Relaxed structures from a DFT study of the etch step (*O)3SiH + HF(g) + HF(g) → (*O)3SiF + HF(g) + H2(g) (HF replacing H, with a second HF as the proton's relay) on α-cristobalite SiO2(101) with 4.9 Si-H per nm²

They can include metastable forms, forms that only their symmetry keeps from distorting, and reference structures, such as a clean host or a free molecule. Many lattices were held, and may come from another functional. Learned potentials proposed many of the starting structures, and made any amorphous part.

A slab (2 F, 18 H, 56 O and 32 Si atoms), relaxed in r2SCAN+rVV10 with the first 40 atoms held:
108
Lattice="12.8567 0 0 -2.0524 12.6918 0 0 0 22.5" pbc="T T F"
H 7.08 2.814 6
H 3.353 5.987 6
H -0.375 9.16 6
H 8.755 12.333 6
H 1.73 0.184 6.474
H 10.859 3.357 6.474
H 7.132 6.53 6.474
H 3.405 9.703 6.474
O 5.86 1.102 7.332
O 2.133 4.275 7.332
O 11.262 7.448 7.332
O 7.535 10.621 7.332
Si 6.589 2.542 7.355
Si 2.862 5.715 7.355
Si -0.866 8.888 7.355
Si 8.264 12.061 7.355
Si 2.254 0.295 7.843
O 9.267 0.518 7.774
Si 11.383 3.467 7.843
O 5.539 3.691 7.774
Si 7.656 6.64 7.843
O 1.812 6.864 7.774
Si 3.929 9.813 7.843
O 10.941 10.037 7.774
O 0 2.816 7.898
O 9.129 5.989 7.898
O 5.402 9.162 7.898
O 1.675 12.335 7.898
Si 5.232 0.017 8.345
O 2.383 1.84 8.29
Si 1.505 3.19 8.345
O 11.512 5.013 8.29
Si 10.634 6.363 8.345
O 7.785 8.186 8.29
Si 6.907 9.536 8.345
O 4.058 11.358 8.29
O 7.806 2.577 8.414
O 4.078 5.75 8.414
O 0.351 8.923 8.414
O 9.481 12.096 8.414
Si 9.102 1.721 8.843
Si 5.376 4.892 8.847
Si 1.649 8.065 8.846
Si 10.779 11.238 8.845
O 10.41 2.669 8.87
O 6.681 5.847 8.866
O 2.954 9.021 8.866
O -0.773 12.193 8.867
O 5.262 0.651 9.831
O 1.544 3.818 9.835
O 10.672 6.99 9.834
O 6.951 10.163 9.835
O 8.889 1.126 10.334
O 5.168 4.299 10.33
O 1.447 7.472 10.331
O 10.574 10.645 10.33
Si 4.72 0.374 11.324
O 0.257 2.095 11.319
Si 0.994 3.536 11.325
O 9.393 5.251 11.311
Si 10.119 6.694 11.321
O 5.642 8.449 11.32
Si 6.401 9.872 11.322
O 1.943 11.622 11.342
O -0.058 4.687 11.741
O 9.067 7.846 11.742
O 5.362 11.041 11.735
Si 9.536 1.288 11.801
O 3.676 1.521 11.758
Si 5.793 4.449 11.817
Si 2.064 7.616 11.819
Si -1.66 10.785 11.815
O 10.997 0.618 11.874
O 7.264 3.789 11.855
O 3.533 6.951 11.884
O -0.186 10.13 11.872
O 5.945 6.003 12.242
Si 12.507 0.997 12.341
O 9.647 2.819 12.283
Si 5.039 7.339 12.34
O 2.214 9.168 12.253
Si 1.316 10.513 12.346
O -1.519 12.336 12.256
O 5.958 0.422 12.368
O 2.197 3.57 12.402
Si 8.754 4.178 12.352
O 11.327 6.74 12.395
O 7.605 9.906 12.399
Si 3.513 2.725 12.842
O 4.806 3.69 12.837
Si -0.222 5.884 12.829
O 1.081 6.845 12.838
Si 8.915 9.045 12.828
O 10.219 10.004 12.833
Si 5.177 12.229 12.816
O 8.583 0.471 12.859
H 12.524 1.513 13.716
H 8.795 4.731 13.709
H 5.069 7.86 13.714
H 1.333 11.022 13.724
H 3.325 2.193 14.193
H -0.408 5.351 14.18
H 8.731 8.517 14.182
H 5 11.719 14.177
H 9.045 0.789 14.373
F 7.228 2.68 14.747
H 7.95 2.216 15.131
F 9.212 1.131 15.251

A slab (2 F, 18 H, 56 O and 32 Si atoms), relaxed in r2SCAN+rVV10 with the first 40 atoms held:
108
Lattice="12.8567 0 0 -2.0524 12.6918 0 0 0 22.5" pbc="T T F"
H 7.08 2.814 6
H 3.353 5.987 6
H -0.375 9.16 6
H 8.755 12.333 6
H 1.73 0.184 6.474
H 10.859 3.357 6.474
H 7.132 6.53 6.474
H 3.405 9.703 6.474
O 5.86 1.102 7.332
O 2.133 4.275 7.332
O 11.262 7.448 7.332
O 7.535 10.621 7.332
Si 6.589 2.542 7.355
Si 2.862 5.715 7.355
Si -0.866 8.888 7.355
Si 8.264 12.061 7.355
Si 2.254 0.295 7.843
O 9.267 0.518 7.774
Si 11.383 3.467 7.843
O 5.539 3.691 7.774
Si 7.656 6.64 7.843
O 1.812 6.864 7.774
Si 3.929 9.813 7.843
O 10.941 10.037 7.774
O 0 2.816 7.898
O 9.129 5.989 7.898
O 5.402 9.162 7.898
O 1.675 12.335 7.898
Si 5.232 0.017 8.345
O 2.383 1.84 8.29
Si 1.505 3.19 8.345
O 11.512 5.013 8.29
Si 10.634 6.363 8.345
O 7.785 8.186 8.29
Si 6.907 9.536 8.345
O 4.058 11.358 8.29
O 7.806 2.577 8.414
O 4.078 5.75 8.414
O 0.351 8.923 8.414
O 9.481 12.096 8.414
Si 9.105 1.721 8.843
Si 5.376 4.893 8.846
Si 1.649 8.065 8.846
Si 10.779 11.238 8.846
O 10.409 2.673 8.868
O 6.681 5.846 8.867
O 2.954 9.021 8.866
O -0.773 12.192 8.867
O 5.266 0.644 9.837
O 1.538 3.815 9.836
O 10.666 6.993 9.834
O 6.938 10.16 9.837
O 8.904 1.126 10.331
O 5.172 4.294 10.329
O 1.445 7.469 10.329
O 10.572 10.644 10.33
Si 4.69 0.363 11.316
O 0.238 2.099 11.322
Si 0.977 3.537 11.322
O 9.351 5.286 11.314
Si 10.102 6.719 11.321
O 5.64 8.448 11.342
Si 6.399 9.871 11.328
O 1.914 11.614 11.32
O 3.652 1.518 11.74
O -0.07 4.693 11.735
O 9.061 7.88 11.734
O 5.347 11.039 11.736
Si 9.526 1.293 11.813
Si 5.784 4.444 11.818
Si 2.059 7.615 11.818
Si -1.668 10.786 11.819
O 10.984 0.613 11.9
O 7.252 3.773 11.89
O 3.527 6.948 11.885
O -0.198 10.121 11.88
O 9.666 2.842 12.245
O 2.209 9.168 12.249
Si 12.497 0.995 12.347
Si 8.755 4.182 12.339
O 5.931 5.994 12.25
Si 1.305 10.508 12.342
O -1.52 12.34 12.25
O 5.905 0.398 12.394
O 2.183 3.572 12.4
O 11.309 6.742 12.396
Si 5.03 7.337 12.358
O 7.603 9.932 12.396
O 8.525 0.526 12.83
Si 3.492 2.718 12.829
O 4.8 3.669 12.835
Si -0.235 5.89 12.824
O 1.069 6.849 12.834
Si 8.903 9.063 12.843
O 10.213 10.015 12.841
Si 5.184 12.271 12.75
H 12.537 1.51 13.722
H 8.789 4.696 13.715
H 5.052 7.844 13.735
H 1.336 11.03 13.714
H 3.309 2.178 14.179
H -0.418 5.353 14.175
H 8.72 8.514 14.184
F 4.986 11.685 14.223
H 9.017 11.76 14.884
H 5.862 10.409 15.053
H 8.392 11.464 15.161
F 6.392 9.713 15.369

A slab (2 F, 18 H, 56 O and 32 Si atoms), relaxed in r2SCAN+rVV10 with the first 40 atoms held:
108
Lattice="12.8567 0 0 -2.0524 12.6918 0 0 0 22.5" pbc="T T F"
H 7.08 2.814 6
H 3.353 5.987 6
H -0.375 9.16 6
H 8.755 12.333 6
H 1.73 0.184 6.474
H 10.859 3.357 6.474
H 7.132 6.53 6.474
H 3.405 9.703 6.474
O 5.86 1.102 7.332
O 2.133 4.275 7.332
O 11.262 7.448 7.332
O 7.535 10.621 7.332
Si 6.589 2.542 7.355
Si 2.862 5.715 7.355
Si -0.866 8.888 7.355
Si 8.264 12.061 7.355
Si 2.254 0.295 7.843
O 9.267 0.518 7.774
Si 11.383 3.467 7.843
O 5.539 3.691 7.774
Si 7.656 6.64 7.843
O 1.812 6.864 7.774
Si 3.929 9.813 7.843
O 10.941 10.037 7.774
O 0 2.816 7.898
O 9.129 5.989 7.898
O 5.402 9.162 7.898
O 1.675 12.335 7.898
Si 5.232 0.017 8.345
O 2.383 1.84 8.29
Si 1.505 3.19 8.345
O 11.512 5.013 8.29
Si 10.634 6.363 8.345
O 7.785 8.186 8.29
Si 6.907 9.536 8.345
O 4.058 11.358 8.29
O 7.806 2.577 8.414
O 4.078 5.75 8.414
O 0.351 8.923 8.414
O 9.481 12.096 8.414
Si 9.103 1.72 8.842
Si 5.377 4.893 8.845
Si 1.649 8.066 8.845
Si 10.779 11.238 8.846
O 10.409 2.671 8.87
O 6.681 5.847 8.867
O 2.954 9.021 8.866
O -0.772 12.192 8.866
O 5.27 0.653 9.831
O 1.536 3.811 9.837
O 10.663 6.998 9.832
O 6.951 10.16 9.835
O 8.891 1.125 10.335
O 5.175 4.295 10.329
O 1.45 7.471 10.329
O 10.571 10.646 10.328
Si 4.723 0.377 11.322
O 0.252 2.082 11.331
Si 0.979 3.524 11.325
O 9.363 5.273 11.299
Si 10.104 6.713 11.32
Si 6.419 9.889 11.331
O 1.962 11.62 11.34
O 5.644 8.473 11.356
O 3.674 1.524 11.748
O -0.069 4.68 11.738
O 5.391 11.078 11.727
Si 9.542 1.303 11.797
Si 5.786 4.452 11.818
Si 2.064 7.616 11.818
O 9.044 7.848 11.755
O -0.168 10.135 11.837
Si -1.651 10.777 11.811
O 10.99 0.619 11.889
O 7.254 3.779 11.895
O 3.536 6.953 11.884
O 5.942 6.006 12.239
O 9.665 2.843 12.25
Si 8.759 4.188 12.336
O 2.219 9.166 12.256
Si 1.322 10.513 12.339
O -1.518 12.325 12.255
O 5.951 0.434 12.381
Si 12.505 0.981 12.365
O 2.191 3.573 12.397
O 11.315 6.733 12.39
Si 5.037 7.345 12.352
O 7.629 9.936 12.397
Si 3.5 2.724 12.832
O 4.802 3.687 12.84
Si -0.23 5.883 12.822
O 1.075 6.842 12.829
Si 8.924 9.058 12.842
O 10.267 9.948 12.816
Si 5.184 12.251 12.814
O 8.553 0.545 12.871
H 12.54 1.524 13.727
H 8.798 4.709 13.708
H 5.061 7.838 13.736
H 1.325 11.024 13.716
H 3.319 2.189 14.183
H -0.412 5.352 14.175
H 8.721 8.532 14.193
H 5.016 11.73 14.173
H 9.094 0.774 14.36
F 9.308 11.854 14.722
H 8.68 12.479 15.041
F 9.522 0.873 15.213

A slab (2 F, 18 H, 56 O and 32 Si atoms), relaxed in r2SCAN+rVV10 with the first 40 atoms held:
108
Lattice="12.8567 0 0 -2.0524 12.6918 0 0 0 22.5" pbc="T T F"
H 7.08 2.814 6
H 3.353 5.987 6
H -0.375 9.16 6
H 8.755 12.333 6
H 1.73 0.184 6.474
H 10.859 3.357 6.474
H 7.132 6.53 6.474
H 3.405 9.703 6.474
O 5.86 1.102 7.332
O 2.133 4.275 7.332
O 11.262 7.448 7.332
O 7.535 10.621 7.332
Si 6.589 2.542 7.355
Si 2.862 5.715 7.355
Si -0.866 8.888 7.355
Si 8.264 12.061 7.355
Si 2.254 0.295 7.843
O 9.267 0.518 7.774
Si 11.383 3.467 7.843
O 5.539 3.691 7.774
Si 7.656 6.64 7.843
O 1.812 6.864 7.774
Si 3.929 9.813 7.843
O 10.941 10.037 7.774
O 0 2.816 7.898
O 9.129 5.989 7.898
O 5.402 9.162 7.898
O 1.675 12.335 7.898
Si 5.232 0.017 8.345
O 2.383 1.84 8.29
Si 1.505 3.19 8.345
O 11.512 5.013 8.29
Si 10.634 6.363 8.345
O 7.785 8.186 8.29
Si 6.907 9.536 8.345
O 4.058 11.358 8.29
O 7.806 2.577 8.414
O 4.078 5.75 8.414
O 0.351 8.923 8.414
O 9.481 12.096 8.414
Si 9.102 1.721 8.843
Si 5.376 4.892 8.847
Si 1.649 8.065 8.846
Si 10.779 11.238 8.845
O 10.41 2.669 8.87
O 6.681 5.847 8.865
O 2.954 9.021 8.867
O -0.773 12.192 8.867
O 5.261 0.65 9.832
O 1.544 3.818 9.834
O 10.672 6.992 9.834
O 6.951 10.164 9.835
O 8.89 1.127 10.335
O 5.167 4.3 10.33
O 1.447 7.472 10.331
O 10.574 10.645 10.33
Si 4.715 0.383 11.324
O 0.247 2.108 11.323
Si 0.991 3.545 11.324
O 9.384 5.263 11.315
Si 10.115 6.703 11.321
O 5.63 8.463 11.324
Si 6.396 9.882 11.321
O 1.932 11.634 11.348
O -0.058 4.702 11.733
O 9.066 7.86 11.736
O 5.363 11.059 11.726
Si 9.533 1.296 11.803
O 3.676 1.537 11.751
Si 5.79 4.457 11.816
Si 2.062 7.623 11.819
Si -1.664 10.792 11.816
O 10.993 0.623 11.883
O 7.26 3.795 11.858
O 3.529 6.955 11.89
O -0.191 10.135 11.88
O 5.945 6.014 12.232
O 2.213 9.177 12.246
O -1.519 12.344 12.249
Si 12.505 1.004 12.344
O 9.646 2.829 12.279
Si 5.036 7.347 12.341
Si 1.313 10.519 12.349
O 5.95 0.429 12.372
O 2.191 3.577 12.405
Si 8.75 4.186 12.354
O 11.321 6.748 12.397
O 7.598 9.914 12.401
Si 3.509 2.736 12.841
O 4.799 3.706 12.838
Si -0.225 5.894 12.826
O 1.075 6.859 12.84
Si 8.91 9.054 12.826
O 10.211 10.018 12.835
Si 5.173 12.239 12.813
O 8.575 0.487 12.862
H 12.529 1.514 13.72
H 8.793 4.734 13.712
H 5.07 7.861 13.718
H 1.335 11.021 13.73
H 3.325 2.199 14.19
H -0.409 5.353 14.175
H 8.726 8.521 14.178
H 4.998 11.72 14.172
H 9.02 0.828 14.378
F 7.185 2.713 14.737
H 7.909 2.253 15.122
F 9.177 1.18 15.254

A slab (2 F, 18 H, 56 O and 32 Si atoms), relaxed in r2SCAN+rVV10 with the first 40 atoms held:
108
Lattice="12.8567 0 0 -2.0524 12.6918 0 0 0 22.5" pbc="T T F"
H 7.08 2.814 6
H 3.353 5.987 6
H -0.375 9.16 6
H 8.755 12.333 6
H 1.73 0.184 6.474
H 10.859 3.357 6.474
H 7.132 6.53 6.474
H 3.405 9.703 6.474
O 5.86 1.102 7.332
O 2.133 4.275 7.332
O 11.262 7.448 7.332
O 7.535 10.621 7.332
Si 6.589 2.542 7.355
Si 2.862 5.715 7.355
Si -0.866 8.888 7.355
Si 8.264 12.061 7.355
Si 2.254 0.295 7.843
O 9.267 0.518 7.774
Si 11.383 3.467 7.843
O 5.539 3.691 7.774
Si 7.656 6.64 7.843
O 1.812 6.864 7.774
Si 3.929 9.813 7.843
O 10.941 10.037 7.774
O 0 2.816 7.898
O 9.129 5.989 7.898
O 5.402 9.162 7.898
O 1.675 12.335 7.898
Si 5.232 0.017 8.345
O 2.383 1.84 8.29
Si 1.505 3.19 8.345
O 11.512 5.013 8.29
Si 10.634 6.363 8.345
O 7.785 8.186 8.29
Si 6.907 9.536 8.345
O 4.058 11.358 8.29
O 7.806 2.577 8.414
O 4.078 5.75 8.414
O 0.351 8.923 8.414
O 9.481 12.096 8.414
Si 9.103 1.72 8.84
Si 5.376 4.893 8.846
Si 1.649 8.065 8.846
Si 10.779 11.238 8.845
O 10.408 2.671 8.869
O 6.681 5.846 8.866
O 2.954 9.02 8.866
O -0.772 12.192 8.867
O 5.266 0.65 9.833
O 1.541 3.821 9.832
O 10.67 6.994 9.833
O 6.95 10.164 9.834
O 8.893 1.112 10.327
O 5.171 4.301 10.331
O 1.446 7.475 10.332
O 10.573 10.646 10.33
Si 4.713 0.394 11.325
O 0.228 2.127 11.327
Si 0.976 3.561 11.322
O 9.347 5.306 11.324
Si 10.11 6.731 11.324
O 5.617 8.486 11.34
Si 6.393 9.901 11.323
O 1.929 11.647 11.357
O 3.676 1.555 11.74
O -0.061 4.728 11.721
O 9.073 7.902 11.727
O 5.369 11.092 11.715
Si 9.535 1.311 11.79
Si 5.782 4.47 11.819
Si 2.052 7.632 11.824
Si -1.665 10.81 11.816
O 10.988 0.631 11.904
O 7.247 3.797 11.897
O 3.521 6.965 11.9
O -0.195 10.146 11.884
O 9.65 2.855 12.218
O 5.936 6.027 12.231
O 2.209 9.188 12.244
O -1.514 12.365 12.231
Si 8.752 4.202 12.35
Si 5.026 7.362 12.349
O 5.943 0.448 12.384
Si 12.504 1.019 12.356
O 2.183 3.594 12.398
O 11.31 6.759 12.404
O 7.592 9.94 12.405
Si 1.308 10.528 12.354
Si 3.495 2.748 12.832
O 4.794 3.715 12.847
Si -0.235 5.902 12.836
O 1.062 6.876 12.845
Si 8.909 9.085 12.829
O 10.206 10.052 12.843
Si 5.177 12.264 12.811
O 8.559 0.538 12.866
H 12.549 1.517 13.734
H 8.787 4.701 13.728
H 5.065 7.863 13.73
H 1.332 11.027 13.736
H 3.312 2.203 14.179
H -0.412 5.352 14.178
H 8.721 8.542 14.176
H 5.014 11.735 14.168
H 9.295 0.663 14.304
F 9.828 0.813 15.084
H 10.485 2.346 15.13
F 10.833 3.215 15.069

A slab (2 F, 18 H, 56 O and 32 Si atoms), relaxed in r2SCAN+rVV10 with the first 40 atoms held:
108
Lattice="12.8567 0 0 -2.0524 12.6918 0 0 0 22.5" pbc="T T F"
H 7.08 2.814 6
H 3.353 5.987 6
H -0.375 9.16 6
H 8.755 12.333 6
H 1.73 0.184 6.474
H 10.859 3.357 6.474
H 7.132 6.53 6.474
H 3.405 9.703 6.474
O 5.86 1.102 7.332
O 2.133 4.275 7.332
O 11.262 7.448 7.332
O 7.535 10.621 7.332
Si 6.589 2.542 7.355
Si 2.862 5.715 7.355
Si -0.866 8.888 7.355
Si 8.264 12.061 7.355
Si 2.254 0.295 7.843
O 9.267 0.518 7.774
Si 11.383 3.467 7.843
O 5.539 3.691 7.774
Si 7.656 6.64 7.843
O 1.812 6.864 7.774
Si 3.929 9.813 7.843
O 10.941 10.037 7.774
O 0 2.816 7.898
O 9.129 5.989 7.898
O 5.402 9.162 7.898
O 1.675 12.335 7.898
Si 5.232 0.017 8.345
O 2.383 1.84 8.29
Si 1.505 3.19 8.345
O 11.512 5.013 8.29
Si 10.634 6.363 8.345
O 7.785 8.186 8.29
Si 6.907 9.536 8.345
O 4.058 11.358 8.29
O 7.806 2.577 8.414
O 4.078 5.75 8.414
O 0.351 8.923 8.414
O 9.481 12.096 8.414
Si 9.105 1.721 8.845
Si 5.378 4.892 8.849
Si 1.649 8.065 8.845
Si 10.779 11.238 8.845
O 10.411 2.672 8.866
O 6.68 5.848 8.866
O 2.953 9.021 8.867
O -0.772 12.192 8.867
O 1.527 3.823 9.83
O 10.664 6.996 9.832
O 6.952 10.155 9.835
O 5.267 0.622 9.855
O 8.893 1.133 10.331
O 5.183 4.297 10.336
O 1.437 7.472 10.328
O 10.569 10.647 10.329
Si 4.677 0.359 11.33
O 0.21 2.108 11.308
Si 0.94 3.549 11.306
O 9.31 5.275 11.263
Si 10.065 6.704 11.303
O 5.577 8.448 11.285
Si 6.352 9.864 11.3
O 1.877 11.624 11.343
O -0.108 4.706 11.708
O 9.028 7.878 11.707
O 5.303 11.044 11.668
Si 9.494 1.302 11.824
O 3.668 1.535 11.765
Si 5.769 4.463 11.837
Si 2.019 7.62 11.828
Si -1.706 10.804 11.828
O 10.956 0.624 11.911
O 3.485 6.95 11.924
O -0.239 10.132 11.928
O 7.229 3.793 11.958
O 9.639 2.851 12.246
Si 12.466 1.015 12.348
O 5.904 6.02 12.251
Si 4.998 7.356 12.339
O 2.169 9.173 12.259
O -1.551 12.356 12.253
O 2.146 3.594 12.38
Si 8.75 4.204 12.361
O 11.251 6.726 12.404
O 7.522 9.89 12.414
Si 1.271 10.515 12.366
O 5.883 0.371 12.453
O 8.497 0.503 12.815
Si 3.45 2.752 12.833
O 4.757 3.703 12.841
Si -0.282 5.885 12.817
O 1.011 6.86 12.83
Si 8.859 9.053 12.817
O 10.141 10.042 12.828
Si 5.192 12.188 12.802
H 12.519 1.543 13.717
H 8.865 4.817 13.683
H 5.054 7.903 13.701
H 1.324 11.036 13.739
H 5.723 1.169 13.857
H 5.021 11.62 14.14
H 3.231 2.218 14.176
H -0.451 5.328 14.16
H 8.694 8.501 14.163
F 5.777 1.516 14.747
H 7.179 2.351 14.914
F 8.004 2.802 14.906

A slab (1 F, 15 H, 56 O and 32 Si atoms), relaxed in r2SCAN+rVV10 with the first 40 atoms held:
104
Lattice="12.8567 0 0 -2.0524 12.6918 0 0 0 22.5" pbc="T T F"
H 7.08 2.814 6
H 3.353 5.987 6
H -0.375 9.16 6
H 8.755 12.333 6
H 1.73 0.184 6.474
H 10.859 3.357 6.474
H 7.132 6.53 6.474
H 3.405 9.703 6.474
O 5.86 1.102 7.332
O 2.133 4.275 7.332
O 11.262 7.448 7.332
O 7.535 10.621 7.332
Si 6.589 2.542 7.355
Si 2.862 5.715 7.355
Si -0.866 8.888 7.355
Si 8.264 12.061 7.355
Si 2.254 0.295 7.843
O 9.267 0.518 7.774
Si 11.383 3.467 7.843
O 5.539 3.691 7.774
Si 7.656 6.64 7.843
O 1.812 6.864 7.774
Si 3.929 9.813 7.843
O 10.941 10.037 7.774
O 0 2.816 7.898
O 9.129 5.989 7.898
O 5.402 9.162 7.898
O 1.675 12.335 7.898
Si 5.232 0.017 8.345
O 2.383 1.84 8.29
Si 1.505 3.19 8.345
O 11.512 5.013 8.29
Si 10.634 6.363 8.345
O 7.785 8.186 8.29
Si 6.907 9.536 8.345
O 4.058 11.358 8.29
O 7.806 2.577 8.414
O 4.078 5.75 8.414
O 0.351 8.923 8.414
O 9.481 12.096 8.414
Si 9.104 1.72 8.844
Si 5.376 4.892 8.845
Si 1.649 8.065 8.846
Si 10.779 11.238 8.846
O 10.409 2.674 8.868
O 6.681 5.846 8.867
O 2.954 9.02 8.866
O -0.773 12.193 8.867
O 5.262 0.644 9.836
O 1.538 3.817 9.835
O 10.667 6.99 9.835
O 6.94 10.161 9.836
O 8.9 1.127 10.331
O 5.171 4.296 10.329
O 1.445 7.469 10.33
O 10.574 10.644 10.331
Si 4.696 0.368 11.321
O 0.23 2.104 11.319
Si 0.975 3.539 11.321
O 9.353 5.281 11.317
Si 10.103 6.714 11.321
O 5.629 8.453 11.329
Si 6.383 9.881 11.323
O 1.908 11.622 11.329
O 3.656 1.527 11.738
O -0.071 4.698 11.731
O 9.062 7.877 11.732
O 5.34 11.049 11.725
Si 9.515 1.284 11.819
Si 5.781 4.449 11.818
Si 2.055 7.62 11.82
Si -1.67 10.794 11.819
O 10.979 0.611 11.898
O 7.248 3.778 11.892
O 3.522 6.95 11.895
O -0.202 10.126 11.893
O 9.658 2.835 12.249
O 5.931 6.002 12.246
O 2.204 9.172 12.249
O -1.522 12.347 12.248
Si 12.489 1 12.344
Si 8.754 4.177 12.341
Si 5.028 7.344 12.349
Si 1.304 10.514 12.349
O 5.91 0.407 12.392
O 2.178 3.573 12.401
O 11.306 6.741 12.401
O 7.587 9.922 12.399
O 8.523 0.515 12.835
Si 3.492 2.722 12.829
O 4.793 3.683 12.838
Si -0.235 5.89 12.824
O 1.065 6.853 12.837
Si 8.898 9.067 12.827
O 10.2 10.028 12.839
Si 5.175 12.258 12.778
H 12.527 1.516 13.719
H 8.788 4.694 13.716
H 5.064 7.854 13.725
H 1.335 11.029 13.725
H 3.31 2.184 14.179
H -0.416 5.349 14.173
H 8.713 8.525 14.175
F 4.97 11.666 14.224
